Relaxed structures from a DFT study of interstitial Zn in GaAl7N8 (Cm)

They can include metastable forms and reference structures, such as a clean host or a free molecule. Learned potentials proposed many of the starting structures, and made any amorphous part.

A periodic cell (Al28Ga4N32Zn, charge +2), relaxed in r2SCAN:
65
Lattice="-5.0094 -6.2314 -5.3961 5.0094 -6.2314 5.3961 -5.0098 -6.2314 5.3975" pbc="T T T"
Al -4.847 -7.642 -2.608
N -4.404 -9.348 -1.871
Al -2.478 -9.348 -1.798
Al -2.466 -6.202 -1.796
Al -2.476 -3.116 -1.817
N -4.366 -6.139 -1.744
Al -5.033 -12.475 0.02
N -1.944 -12.446 -0.004
N -6.972 -9.348 0.031
Ga -5.025 -9.348 -0.001
N -1.914 -9.348 -0.001
Al -0.017 -9.348 0.028
N -1.944 -6.249 -0.004
N -1.886 -3.117 0.009
Al -7.512 -10.913 0.922
N -4.391 -10.948 0.886
Al -2.5 -10.893 0.896
N 0.619 -10.877 0.926
Al -2.5 -7.803 0.896
N 0.62 -7.82 0.926
N -4.39 -7.748 0.886
Al -2.596 -4.76 0.859
N 0.603 -4.617 0.934
N 0.601 -1.617 0.934
Zn -1.006 -3.115 1.791
N -6.942 -14.009 2.705
Al -5.039 -14.018 2.721
N -1.88 -14.033 2.703
N -6.881 -10.899 2.704
Al -4.991 -10.923 2.656
N -1.88 -10.917 2.686
Al 0.013 -10.878 2.698
Al -4.991 -7.773 2.657
N -1.879 -7.779 2.685
Al 0.013 -7.818 2.698
N -1.88 -4.661 2.703
Al 0.165 -4.822 2.789
N -4.358 -9.348 3.477
Al -2.462 -9.348 3.541
N -4.464 -15.579 3.616
N -4.382 -12.465 3.553
Al -2.491 -12.448 3.599
N 0.641 -9.348 3.572
Al 2.543 -6.262 3.6
N -4.382 -6.23 3.552
Al -2.49 -6.247 3.597
Al -2.607 -15.58 3.701
N 0.643 -6.325 3.653
Al -4.826 -9.348 5.218
Ga -5.009 -18.689 5.396
Ga -5.009 -12.47 5.397
N -1.918 -12.466 5.395
Al -0.024 -12.453 5.415
N -1.994 -9.348 5.372
Ga -0.031 -9.348 5.388
N -1.918 -6.229 5.395
Al -2.503 -14.014 6.318
Al -2.486 -10.909 6.297
N 0.566 -10.932 6.338
Al -2.485 -7.786 6.297
N 0.566 -7.765 6.338
Al 2.413 -7.703 6.256
N -1.871 -14.027 8.1
N -1.932 -10.918 8.101
Al -0.03 -10.908 8.116

A periodic cell (Al28Ga4N32Zn, charge +2), relaxed in r2SCAN:
65
Lattice="-5.0094 -6.2314 -5.3961 5.0094 -6.2314 5.3961 -5.0098 -6.2314 5.3975" pbc="T T T"
Al -5.054 -7.791 -2.678
N -4.445 -9.347 -1.819
N -4.436 -6.233 -1.803
Al -2.536 -6.214 -1.799
Al -2.456 -3.116 -1.841
Al -2.601 -9.348 -1.681
Al -5.02 -12.453 0.006
N -1.994 -12.458 -0.001
Ga -0.055 -12.467 0.015
N -6.919 -12.446 0.002
N -6.996 -9.347 -0.002
Ga -5.054 -9.348 0.027
N -1.924 -9.348 0.037
Al -0.022 -9.348 0.009
Al -5.019 -6.244 0.005
N -1.992 -6.237 -0.002
Ga -0.054 -6.226 0.017
N -1.944 -3.116 -0.012
Al -0.036 -3.117 0.002
Al -7.531 -10.898 0.899
N -4.414 -10.937 0.932
Al -2.526 -10.904 0.928
N 0.595 -10.885 0.893
N -4.413 -7.76 0.931
Al -2.526 -7.791 0.927
N 0.595 -7.81 0.893
Al -2.507 -4.67 0.903
N 0.55 -4.641 0.938
N 0.548 -1.591 0.937
N -6.91 -14.026 2.704
N -1.945 -14.018 2.705
N -6.91 -10.922 2.69
Al -5.017 -10.883 2.704
N -1.894 -10.893 2.71
Al -0.006 -10.921 2.661
Al -5.016 -7.811 2.704
N -1.895 -7.801 2.71
Al -0.007 -7.775 2.662
N -1.943 -4.676 2.704
Al -0.044 -4.672 2.718
Al -4.873 -13.879 2.791
N 0.661 -9.347 3.448
N -4.452 -15.579 3.572
Al -2.518 -15.58 3.596
N -4.354 -12.376 3.615
Al -2.465 -12.44 3.606
N -4.43 -9.347 3.613
Al -2.529 -9.347 3.579
N -4.357 -6.316 3.613
Al -2.467 -6.253 3.604
Al 2.472 -6.251 3.598
N 0.573 -6.231 3.594
Ga 0.146 -9.352 5.208
N -1.909 -12.479 5.401
N -1.973 -9.348 5.41
Al -2.522 -14.027 6.295
Al -2.617 -11.002 6.255
N 0.584 -10.92 6.328
N 0.581 -7.78 6.331
Al 2.501 -7.795 6.299
Al -2.622 -7.689 6.251
Zn -1.044 -9.341 7.173
N -1.901 -14.004 8.086
N -1.898 -10.899 8.102
Al 0.126 -11.046 8.181

A periodic cell (Al28Ga4N32Zn), relaxed in r2SCAN:
65
Lattice="-5.0094 -6.2314 -5.3961 5.0094 -6.2314 5.3961 -5.0098 -6.2314 5.3975" pbc="T T T"
Al -5.026 -7.738 -2.778
N -4.601 -9.364 -1.972
Al -7.291 -9.371 -1.938
Al -2.747 -9.439 -1.945
N -4.424 -6.216 -1.85
Al -2.545 -6.225 -1.825
Al -2.499 -3.118 -1.784
Zn -1.154 -8.344 -0.594
N -1.955 -12.421 0
Ga -4.893 -9.364 -0.023
N -7.025 -9.343 -0.026
N -2.676 -9.331 -0.034
N -2.017 -6.282 -0.002
N -1.895 -3.126 0.008
Al -7.401 -10.957 0.926
Al -2.618 -10.916 0.906
N 0.72 -10.857 0.906
Al -2.51 -4.682 0.885
N 0.625 -4.66 0.872
N 0.616 -1.564 0.867
N -4.528 -10.998 0.953
N -4.628 -7.687 0.969
Al -2.768 -7.736 1.021
N 0.928 -7.702 1.073
N -1.871 -13.966 2.638
N -1.886 -10.873 2.644
Al 0.014 -10.864 2.638
N -1.857 -4.766 2.634
Al -0.017 -4.759 2.62
N -6.951 -14.062 2.698
Al -4.921 -14.062 2.732
N -6.901 -10.913 2.737
Al -5.016 -10.917 2.734
N -1.902 -7.799 2.68
Al 0.043 -7.789 2.686
Al -5.025 -7.78 2.792
N -4.127 -15.654 3.403
N -4.332 -12.444 3.529
Al -2.459 -12.438 3.554
N -4.394 -9.354 3.592
Al -2.496 -9.355 3.578
N 0.621 -9.348 3.558
N -4.368 -6.219 3.56
Al -2.482 -6.238 3.595
N 0.6 -6.228 3.615
Al 2.496 -6.232 3.602
Al -4.187 -15.477 5.329
N -1.863 -12.409 5.334
Al -0.005 -12.402 5.34
Ga -5.005 -18.625 5.384
Ga -4.925 -12.554 5.383
Al -4.998 -9.352 5.391
N -1.951 -9.347 5.377
Ga -0.001 -9.344 5.39
N -1.893 -6.265 5.382
Al -0.01 -6.27 5.395
Al -2.498 -10.915 6.253
N 0.616 -10.934 6.28
Al -2.509 -7.799 6.268
N 0.616 -7.768 6.308
Al 2.506 -7.78 6.271
Al -2.241 -13.937 6.365
N -1.906 -10.917 8.068
Al 0.045 -10.903 8.071
N -1.853 -14.022 8.203

A periodic cell (Al28Ga4N32Zn), relaxed in r2SCAN:
65
Lattice="-5.0094 -6.2314 -5.3961 5.0094 -6.2314 5.3961 -5.0098 -6.2314 5.3975" pbc="T T T"
Al -4.724 -7.908 -2.774
N -4.324 -9.44 -1.783
Al -2.477 -9.448 -1.763
Al -7.425 -9.286 -1.818
N -4.439 -6.27 -1.8
Al -2.286 -6.26 -1.816
Al -2.475 -3.105 -1.813
N -6.909 -9.369 -0.006
Ga -4.975 -9.398 0.023
N -1.869 -9.39 0.025
N -1.86 -3.156 -0.03
N -2.152 -6.256 0.116
Al -4.717 -6.244 0.117
Ga -0.236 -6.181 0.18
Al -7.497 -10.92 0.846
N 0.678 -1.62 0.799
N 0.649 -10.899 0.857
N 0.616 -7.811 0.921
N 0.654 -4.673 0.941
N -4.356 -10.994 0.965
Al -2.457 -10.965 0.951
N -4.34 -7.861 0.973
Al -2.494 -7.886 0.97
Al -2.49 -4.621 0.966
N -7.106 -14.156 2.616
N -1.567 -14.167 2.553
Al -5.245 -14.135 2.567
N -7.019 -10.853 2.633
Al -5.11 -10.915 2.679
N -1.741 -10.939 2.691
Al 0.167 -10.885 2.658
Al -4.98 -7.835 2.717
N -1.862 -7.846 2.735
Al 0.03 -7.813 2.725
N -1.856 -4.685 2.732
Al 0.035 -4.701 2.736
N -4.343 -6.262 3.541
N -4.421 -15.554 3.578
Al -1.623 -12.572 3.648
N -5.275 -12.517 3.583
N -4.384 -9.429 3.58
Al -2.466 -9.446 3.582
N 0.665 -9.342 3.566
Al -2.449 -6.258 3.591
N 0.629 -6.264 3.603
Al 2.531 -6.267 3.587
Zn -3.65 -13.347 4.119
Al -4.992 -15.603 5.398
Al -4.971 -9.391 5.372
N -1.912 -9.402 5.372
Ga 0.028 -9.379 5.376
Ga -5.001 -6.261 5.366
N -1.849 -6.257 5.39
Al 0.055 -6.261 5.404
N 3.074 -6.263 5.387
N -1.566 -12.431 5.574
Al -2.497 -7.833 6.191
Al -2.403 -13.994 6.26
Al -2.414 -10.954 6.312
N 0.646 -7.79 6.328
Al 2.584 -7.828 6.307
N 0.684 -10.868 6.374
N -1.865 -14.036 8.096
N -1.855 -10.948 8.123
Al 0.033 -10.935 8.111

A periodic cell (Al28Ga4N32Zn), relaxed in r2SCAN:
65
Lattice="-5.0094 -6.2314 -5.3961 5.0094 -6.2314 5.3961 -5.0098 -6.2314 5.3975" pbc="T T T"
Al -5.007 -7.792 -2.685
Al -7.473 -9.392 -1.816
N -4.339 -9.265 -1.773
Al -2.503 -9.265 -1.758
N -4.4 -6.253 -1.782
Al -2.498 -6.252 -1.8
Al -2.506 -3.239 -1.756
N -6.771 -12.481 0.026
N -6.955 -9.388 -0.012
Ga -5.013 -9.361 0.009
N -1.885 -9.36 0.016
Al -4.993 -6.251 0.008
N -1.939 -6.252 -0.008
N -1.884 -3.144 0.016
Al -4.855 -12.481 0.082
N -2.087 -12.482 0.107
Ga -0.105 -12.485 0.056
N 0.644 -7.847 0.841
N 0.647 -4.659 0.844
Al -7.478 -10.958 0.887
Al -2.508 -10.887 0.948
N 0.628 -10.918 0.921
N 0.629 -1.588 0.921
N -4.38 -10.907 0.957
N -4.41 -7.771 1.002
Al -2.424 -7.796 0.984
Al -2.427 -4.709 0.987
Zn -3.661 -6.257 2.602
N -6.88 -14.01 2.696
Al -4.988 -14.03 2.717
N -1.889 -14.035 2.725
N -6.881 -10.955 2.697
Al -4.989 -10.937 2.72
N -1.89 -10.93 2.725
Al 0 -10.945 2.713
Al -5.283 -7.959 2.705
N -1.589 -7.983 2.673
Al 0.263 -7.915 2.669
Al 0.267 -4.585 2.671
N -1.584 -4.518 2.672
Al -1.654 -6.248 3.529
N -4.415 -15.617 3.593
N -4.361 -12.484 3.556
Al -2.475 -12.483 3.598
N 0.667 -9.469 3.619
N -4.416 -9.349 3.594
Al -2.465 -9.342 3.581
N 0.555 -6.25 3.601
Al 2.687 -6.252 3.608
Al -4.994 -15.615 5.399
Ga -5.008 -12.483 5.383
N -1.877 -12.484 5.406
Al -4.994 -9.354 5.401
Ga -0.005 -9.369 5.402
N -1.945 -9.345 5.384
Al -2.52 -14.06 6.229
Al -2.517 -10.906 6.227
Al -2.467 -7.775 6.282
Al 2.504 -7.846 6.344
N 0.596 -10.959 6.394
N 0.632 -7.825 6.35
N -2.13 -14.162 8.051
N -2.129 -10.806 8.05
Al -0.27 -10.778 8.099
N -0.3 -12.485 8.954

A periodic cell (Al56Ga8N64Zn, charge -2), relaxed in r2SCAN:
129
Lattice="-10.0192 -6.2314 0.0014 10.0192 -6.2314 -0.0014 -0.0004 -6.2314 10.7936" pbc="T T T"
N -1.883 -9.351 0.005
Ga 5.009 -9.349 0.009
N -1.949 -6.251 0.022
Al 5.006 -6.223 0.004
N 8.072 -6.223 0.018
N -1.884 -3.114 0.009
N 0.624 -10.933 0.801
Al -2.492 -10.896 0.912
Al 2.513 -10.919 0.89
Al -7.499 -7.795 0.892
N -4.364 -7.754 0.917
Al -2.467 -7.804 0.927
N 0.621 -7.786 0.851
Al 2.506 -7.78 0.892
N 5.662 -7.752 0.901
Al 7.549 -7.79 0.902
N -4.349 -4.712 0.892
Al -2.463 -4.678 0.896
Al 2.519 -4.679 0.896
N 5.638 -4.711 0.915
N 0.629 -4.647 0.918
N 0.628 -1.604 0.915
N 3.251 -10.984 2.636
Al 0.028 -10.927 2.562
N 3.234 -7.719 2.647
N -1.865 -10.89 2.689
Al -9.977 -7.805 2.691
N -6.889 -7.796 2.675
Al -4.993 -7.801 2.683
N -1.835 -7.821 2.712
Al 0.071 -7.834 2.666
Al 5.099 -7.751 2.68
N 8.154 -7.787 2.705
Al -4.91 -4.716 2.67
N -1.864 -4.678 2.702
Al 0.044 -4.69 2.691
N 3.124 -4.69 2.685
Al 5.021 -4.675 2.689
N 0.994 -9.396 3
Al 2.761 -9.348 3.425
N -4.434 -9.354 3.519
N -4.305 -6.26 3.54
N 0.664 -3.129 3.544
N 0.63 -12.461 3.558
Al 2.548 -12.469 3.561
Al -2.433 -12.437 3.615
Al -7.435 -9.354 3.609
Al -2.489 -9.346 3.626
N 5.635 -9.35 3.57
Al 7.546 -9.349 3.585
Al -2.423 -6.26 3.604
N 0.618 -6.257 3.579
Al 2.525 -6.24 3.58
N 5.696 -6.212 3.562
Zn 0.738 -10.044 4.774
N 3.139 -12.496 5.325
N 3.141 -9.361 5.338
Al 0.053 -12.514 5.402
N -1.869 -12.438 5.423
N -6.831 -9.357 5.394
Al -4.782 -9.327 5.415
Al 5.05 -9.334 5.38
N 8.081 -9.335 5.385
Ga -4.984 -6.2 5.353
N -1.902 -6.219 5.423
Al 0.03 -6.234 5.392
N 3.075 -6.248 5.369
Ga 5.008 -6.245 5.385
Ga 0.028 -3.135 5.378
N -2.648 -9.244 5.456
Ga -0.689 -9.2 6.079
N 0.647 -14.052 6.293
Al -2.473 -14.003 6.306
Al 2.564 -14.032 6.276
Al 2.679 -10.977 6.322
Al -7.466 -10.9 6.281
Al 7.542 -10.883 6.303
N 5.647 -10.848 6.314
Al 2.497 -7.804 6.276
N 5.655 -7.828 6.31
N 0.639 -4.697 6.297
N 0.919 -11.267 6.411
N -4.461 -10.949 6.37
Al -2.564 -10.905 6.378
N -4.54 -7.7 6.408
Al -2.692 -7.658 6.406
N 0.673 -7.612 6.373
Al -0.055 -10.777 7.96
N -1.877 -14.016 8.096
Al 0.036 -13.988 8.076
N 3.064 -14.008 8.116
N -6.931 -10.912 8.106
Al -5.032 -10.923 8.125
N 3.2 -10.884 8.123
Al 5.063 -10.887 8.115
N 8.133 -10.9 8.099
Al -0.04 -7.857 8.073
N 3.14 -7.812 8.07
Al 5.025 -7.799 8.086
Al 0.027 -4.697 8.077
Al 4.948 -13.986 8.156
N -1.997 -10.952 8.186
N -1.982 -7.732 8.166
N 0.592 -12.403 8.922
N 0.612 -6.268 8.93
Al -2.449 -15.566 8.995
N 0.588 -15.578 8.967
Al 2.483 -15.58 8.984
Al -7.515 -12.495 8.968
N -4.433 -12.491 9.008
Al -2.529 -12.495 9.028
Al 2.476 -12.421 8.967
N 5.603 -12.436 9.024
Al 7.494 -12.426 9.032
N -4.425 -9.337 8.963
Al -2.521 -9.346 9.006
N 0.645 -9.342 9.045
Al 2.518 -9.349 8.984
N 5.68 -9.333 8.961
Ga 0.002 -12.445 10.74
Ga 0.001 -6.275 10.736
Ga -4.989 -15.576 10.793
Al 0.028 -15.578 10.768
N 3.056 -15.58 10.79
N -6.904 -12.478 10.774
Al -5.001 -12.476 10.791
N 3.106 -12.458 10.774
Al 0.027 -9.362 10.791
N 3.085 -9.351 10.789

A periodic cell (Al28Ga4N32Zn, charge -2), relaxed in r2SCAN:
65
Lattice="-5.0094 -6.2314 -5.3961 5.0094 -6.2314 5.3961 -5.0098 -6.2314 5.3975" pbc="T T T"
Al -5.014 -7.734 -2.771
N -4.554 -9.36 -1.982
Al -7.353 -9.363 -1.872
Al -2.672 -9.395 -1.874
Al -2.505 -6.264 -1.761
N -4.401 -6.234 -1.793
Al -2.473 -3.139 -1.74
N -2.792 -9.448 -0.018
N -6.914 -9.303 -0.005
Ga -4.858 -9.34 -0.03
Al -4.965 -6.177 -0.01
Al 0.016 -3.077 0.033
Ga 0.071 -12.153 0.085
N -1.938 -6.326 0.054
N -1.894 -3.145 0.067
Zn -0.989 -9.797 0.369
Al -2.626 -7.829 0.944
Al -2.486 -4.723 0.92
N 0.611 -4.648 0.879
N 0.632 -1.535 0.886
Al -6.899 -11.053 1.022
Al -2.834 -11.097 0.967
N -4.762 -11.008 1.039
N -4.553 -7.69 0.993
N -8.716 -11.005 1.126
Al 0.092 -10.887 2.561
Al 0 -7.898 2.563
Al -0.037 -4.736 2.627
N -1.88 -14.002 2.676
N -1.953 -10.937 2.675
N -1.927 -7.841 2.684
N -1.891 -4.723 2.686
N -6.936 -14.074 2.759
Al -5.016 -14.121 2.818
Al -4.951 -7.762 2.829
N -6.78 -10.941 2.95
Al -4.966 -10.941 2.896
N 0.495 -6.289 3.443
N -4.34 -12.543 3.612
Al -2.454 -12.49 3.616
Al -2.485 -9.375 3.607
N 0.634 -9.371 3.588
N -4.365 -9.347 3.647
Al -2.409 -6.273 3.642
Al 2.387 -6.271 3.582
N -4.288 -6.225 3.605
N -4.242 -15.619 3.667
Ga -4.954 -12.558 5.446
N -1.808 -12.38 5.368
N -1.971 -9.38 5.408
Ga -0.037 -9.426 5.413
N -1.701 -6.374 5.357
Al 0.222 -6.425 5.354
N 2.253 -6.375 5.388
Al -3.883 -15.607 5.606
Al -2.512 -10.918 6.303
Al 2.382 -7.892 6.349
Al -2.475 -7.778 6.291
N -3.988 -13.893 6.403
Al -2.146 -13.895 6.392
N 0.645 -10.962 6.365
N 0.508 -7.963 6.459
N -1.905 -10.934 8.118
N -1.807 -14.029 8.231
Al 0.052 -10.92 8.19

A periodic cell (Al28Ga4N32Zn, charge -2), relaxed in r2SCAN:
65
Lattice="-5.0094 -6.2314 -5.3961 5.0094 -6.2314 5.3961 -5.0098 -6.2314 5.3975" pbc="T T T"
Al -4.719 -7.898 -2.77
Al -2.236 -6.245 -1.922
Al -2.497 -9.479 -1.761
N -4.339 -9.417 -1.773
Al -7.468 -9.289 -1.848
N -4.395 -6.245 -1.836
N -1.945 -12.476 0.018
N -1.846 -9.363 0
N -6.942 -9.304 -0.047
Ga -4.993 -9.303 -0.023
N -1.992 -6.247 0.016
N -1.846 -3.127 0
Al -4.978 -12.476 0.148
Al -4.776 -6.245 0.053
Ga 0.038 -6.25 0.173
Al -7.525 -10.876 0.795
N 0.652 -10.89 0.788
N 0.653 -1.602 0.789
N -4.34 -10.851 0.868
Al -2.437 -7.824 0.912
Al -2.437 -4.669 0.91
Al -2.449 -10.922 0.971
N -4.309 -7.801 0.957
N 0.669 -7.913 1.083
N 0.669 -4.581 1.08
Al -5.236 -14.203 2.502
Al -5.235 -10.749 2.501
N -7.163 -14.271 2.59
N -1.58 -14.164 2.624
N -1.575 -10.787 2.623
Al 0.296 -10.822 2.627
N -7.163 -10.682 2.59
Al -4.957 -7.787 2.709
N -1.88 -7.807 2.723
N -1.881 -4.682 2.722
N -5.529 -12.475 2.765
Al 0.011 -7.8 2.794
Al 0.01 -4.69 2.792
Al -1.709 -12.474 3.533
Al -2.457 -9.432 3.546
N -4.335 -6.246 3.549
N -4.4 -15.546 3.557
Zn -3.881 -12.478 3.636
N -4.398 -9.407 3.558
N 0.671 -9.303 3.627
Al 2.514 -9.242 3.635
Al -2.453 -6.244 3.592
Al 2.506 -6.245 3.622
N 0.606 -6.245 3.677
N -1.933 -9.418 5.348
Al -4.965 -15.544 5.389
Al -4.965 -9.41 5.389
Ga 0.017 -9.421 5.375
Ga -5.017 -6.246 5.361
N -1.877 -6.245 5.39
N -1.63 -12.477 5.498
Al -2.515 -7.846 6.19
Al -2.452 -13.988 6.304
Al -2.452 -10.967 6.303
N 0.668 -7.871 6.265
N 0.7 -10.923 6.355
Al 2.56 -7.799 6.366
N -1.835 -13.981 8.119
N -1.837 -10.971 8.119
Al 0.051 -10.936 8.106

A periodic cell (Al28Ga4N32Zn, charge -1, atomic moments summing to 0.6 μB), relaxed in r2SCAN:
65
Lattice="-5.0094 -6.2314 -5.3961 5.0094 -6.2314 5.3961 -5.0098 -6.2314 5.3975" pbc="T T T"
Ga -4.86 -6.309 -4.541
Al -4.969 -7.804 -2.582
N -4.368 -9.384 -1.77
Al -2.471 -9.314 -1.789
Al -2.466 -6.2 -1.758
Al -2.48 -3.084 -1.78
N -4.362 -6.199 -1.726
N -6.814 -12.44 0.019
Al -4.786 -12.428 -0.013
N -1.857 -9.356 0.018
N -6.934 -9.3 0.009
Ga -5.011 -9.348 0.012
N -1.923 -6.206 0.038
N -1.908 -3.087 0.03
N -4.351 -7.755 0.84
Al -7.376 -10.882 0.936
Al -2.55 -10.871 0.913
Al -2.466 -7.785 0.886
N 0.629 -7.802 0.91
Al -2.508 -4.645 0.918
N 0.612 -4.596 0.893
N -4.453 -10.852 1.016
N 0.802 -10.734 1.035
N 0.944 -1.826 1.214
Al -4.853 -7.807 2.594
Al -0.068 -4.593 2.646
N -1.889 -14.019 2.739
N -1.888 -10.87 2.71
Al 0.025 -10.875 2.748
N -1.926 -7.797 2.684
Al -0.053 -7.801 2.657
N -1.929 -4.611 2.7
N -6.812 -13.975 2.807
Al -4.955 -14 2.77
N -6.864 -10.875 2.768
Al -4.984 -10.886 2.775
N -4.318 -6.202 3.358
N 0.389 -6.197 3.439
Al 2.206 -6.09 3.395
N -4.406 -15.583 3.624
Al -2.521 -15.563 3.618
N -4.33 -12.438 3.596
Al -2.446 -12.437 3.609
N -4.377 -9.319 3.612
Al -2.492 -9.324 3.605
N 0.643 -9.292 3.568
Al -2.461 -6.203 3.618
Zn 4.105 -6.884 4.469
N 2.35 -6.148 5.235
Al -4.956 -15.6 5.419
Ga -4.988 -12.426 5.416
N -1.885 -12.429 5.419
Al 0.02 -12.424 5.428
N -1.881 -9.328 5.366
Ga 0.041 -9.318 5.396
Al -4.966 -9.206 5.433
Al -2.492 -13.991 6.297
N 0.623 -10.897 6.3
Al -2.507 -10.835 6.264
Al 2.496 -7.727 6.318
Al -2.292 -7.782 6.364
N 0.582 -7.782 6.391
N -1.875 -13.948 8.115
Al 0.013 -10.879 8.073
N -1.913 -10.848 8.051

A periodic cell (Al28Ga4N32Zn, charge -1, atomic moments summing to 0.5 μB), relaxed in r2SCAN:
65
Lattice="-5.0094 -6.2314 -5.3961 5.0094 -6.2314 5.3961 -5.0098 -6.2314 5.3975" pbc="T T T"
Al -4.979 -7.821 -2.729
Al -7.504 -9.36 -1.812
N -4.395 -9.351 -1.803
N -4.431 -6.246 -1.799
Al -2.54 -6.232 -1.776
Al -2.496 -9.358 -1.745
Zn -1.046 -3.546 -0.224
N -6.866 -12.399 -0.027
Al -5.002 -12.408 0.016
Ga -5.04 -9.372 0.03
N -1.912 -9.378 0.05
N -6.988 -9.349 -0.006
Al -0.005 -9.324 0.021
Al -5.016 -6.332 -0.013
N -2.106 -6.281 0.037
Ga -0.057 -5.984 -0.017
Ga 0.005 -0.102 0.034
Al -7.541 -10.907 0.877
Al -2.522 -10.94 0.92
N 0.595 -10.89 0.88
N -4.429 -7.808 0.947
Al -2.546 -7.837 0.926
N 0.577 -7.75 0.867
N -4.408 -10.928 0.968
Al -2.766 -4.791 0.965
N 0.913 -1.465 1.034
N 0.985 -4.738 1.104
Al -0.027 -10.979 2.636
Al -0.028 -7.707 2.623
N -1.893 -14.059 2.663
N -1.876 -10.986 2.672
N -6.972 -10.896 2.683
Al -4.989 -7.835 2.742
N -1.877 -7.727 2.669
N -1.912 -4.681 2.663
Al 0.049 -4.667 2.689
N -6.859 -14.024 2.823
Al -4.995 -14.01 2.798
Al -4.994 -10.872 2.809
N 0.371 -9.342 3.412
Al -2.279 -9.353 3.486
N -4.138 -9.319 3.488
Al 2.247 -9.349 3.462
N -4.386 -15.59 3.622
N -4.349 -12.465 3.572
Al -2.483 -12.497 3.593
N -4.371 -6.275 3.601
Al 2.489 -6.261 3.628
Al -2.482 -6.238 3.606
N 0.597 -6.236 3.628
N -1.861 -12.542 5.359
N 2.141 -9.403 5.357
N -1.995 -9.34 5.416
Ga 0.113 -9.349 5.393
N 3.035 -6.292 5.427
Al -4.004 -9.329 5.472
Al -2.548 -14.011 6.274
Al 2.382 -7.815 6.312
Al -2.191 -11.022 6.406
N 0.344 -11.046 6.409
Al -2.239 -7.675 6.396
N 0.438 -7.688 6.39
N -1.936 -14.052 8.1
Al -0.006 -10.938 8.232
N -1.844 -10.927 8.255

A periodic cell (Al28Ga4N32Zn, charge +2), relaxed in HSE06:
65
Lattice="-5.0094 -6.2314 -5.3961 5.0094 -6.2314 5.3961 -5.0098 -6.2314 5.3975" pbc="T T T"
Al -4.922 -7.726 -2.607
N -4.399 -9.364 -1.84
Al -2.496 -9.363 -1.779
N -4.396 -6.199 -1.769
Al -2.496 -6.209 -1.793
Al -5.049 -12.452 0
N -6.97 -9.364 -0.013
Ga -5.026 -9.364 0.01
N -1.905 -9.363 0.005
Al 0 -9.363 0.008
N -1.967 -6.229 -0.003
Ga -0.019 -6.226 -0.006
N -2.276 -3.132 0.025
Ga -0.019 -0.038 -0.006
N -4.4 -10.955 0.899
Al -7.525 -10.905 0.9
Al -2.507 -10.926 0.871
N 0.608 -10.91 0.9
N -4.4 -7.773 0.899
Al -2.507 -7.801 0.871
N 0.609 -7.817 0.9
Al -2.699 -4.762 0.871
N 0.651 -4.634 0.944
N 0.65 -1.629 0.945
Zn -0.88 -3.13 1.295
N -1.873 -14.075 2.638
N -1.871 -10.967 2.649
N -1.871 -7.76 2.649
N -1.874 -4.651 2.639
N -6.93 -14.022 2.744
Al -5.043 -14.03 2.748
N -6.906 -10.907 2.694
Al -5.003 -10.922 2.678
Al 0.011 -10.928 2.669
Al -5.003 -7.805 2.678
Al 0.011 -7.798 2.668
Al 0.086 -4.77 2.787
Al -2.378 -9.363 3.402
N -4.299 -9.363 3.471
N 0.552 -9.363 3.534
N -4.429 -15.595 3.598
Al -2.54 -15.594 3.611
N -4.386 -12.469 3.561
Al -2.494 -12.488 3.57
Al 2.482 -9.364 3.585
N -4.386 -6.257 3.561
N 0.613 -6.296 3.627
Al 2.513 -6.287 3.603
Al -2.494 -6.239 3.57
Al -4.054 -9.363 5.249
N -1.924 -12.514 5.37
Al -0.039 -12.506 5.396
N -2.107 -9.364 5.355
Ga -0.006 -9.364 5.373
N 3.042 -6.267 5.393
N -1.924 -6.213 5.37
Al -2.515 -14.053 6.296
N 0.449 -10.971 6.336
N 0.448 -7.756 6.335
Al 2.309 -7.733 6.267
Al -2.401 -11.01 6.354
Al -2.403 -7.717 6.353
N -1.897 -14.052 8.091
N -1.921 -10.936 8.142
Al -0.033 -10.928 8.144

A periodic cell (Al28Ga4N32Zn, charge +1, net moment 1 μB), relaxed in HSE06:
65
Lattice="-5.0094 -6.2314 -5.3961 5.0094 -6.2314 5.3961 -5.0098 -6.2314 5.3975" pbc="T T T"
Al -5.03 -7.762 -2.714
N -4.422 -9.334 -1.853
Al -2.56 -9.293 -1.831
N -4.438 -6.228 -1.804
Al -2.54 -6.225 -1.787
Zn -1.227 -11.212 -0.726
N -6.935 -12.461 0.001
Al -4.939 -12.464 0.009
N -2.514 -12.438 -0.017
N -1.923 -9.406 0.006
N -6.979 -9.312 -0.029
Ga -5.056 -9.301 -0.026
N -1.961 -6.243 0.006
Ga -0.016 -6.212 0
N -1.911 -3.084 0.007
Al -0.005 -3.085 0.004
Al -7.381 -10.861 0.949
N -4.408 -7.758 0.902
Al -2.521 -7.798 0.9
N 0.62 -7.781 0.919
Al -2.5 -4.66 0.876
N 0.608 -4.623 0.908
N 0.671 -1.598 0.937
N -4.584 -10.871 0.976
N 0.759 -10.797 1.004
Al -2.747 -10.885 1.06
N -6.916 -14.005 2.732
Al -5.024 -14.012 2.728
N -1.913 -13.999 2.68
N -1.922 -10.9 2.72
Al 0 -10.896 2.709
N -1.909 -7.85 2.669
Al -5.003 -7.787 2.69
Al -0.051 -7.835 2.664
N -1.912 -4.63 2.665
Al -0.041 -4.636 2.659
N -6.92 -10.906 2.769
Al -5.061 -10.891 2.778
N -4.235 -6.26 3.444
Al 2.255 -6.349 3.497
Al -2.356 -6.239 3.53
N 0.412 -6.238 3.52
N -4.405 -15.569 3.591
Al -2.507 -15.557 3.57
N -4.391 -12.455 3.57
Al -2.497 -12.464 3.611
N -4.431 -9.329 3.612
Al -2.534 -9.348 3.617
N 0.608 -9.334 3.565
Al 2.5 -9.345 3.61
Al -4.894 -15.539 5.423
N -1.906 -12.455 5.408
Al -0.003 -12.462 5.386
N -1.961 -9.365 5.406
Ga -0.026 -9.356 5.382
Ga -4.47 -6.22 5.385
Al -2.499 -14.007 6.289
Al -2.513 -10.913 6.296
N 0.62 -10.933 6.268
Al -2.425 -7.812 6.325
N 0.522 -7.801 6.348
Al 2.424 -7.799 6.31
Al 0.111 -10.909 8.034
N -1.915 -14.027 8.089
N -1.917 -10.936 8.134
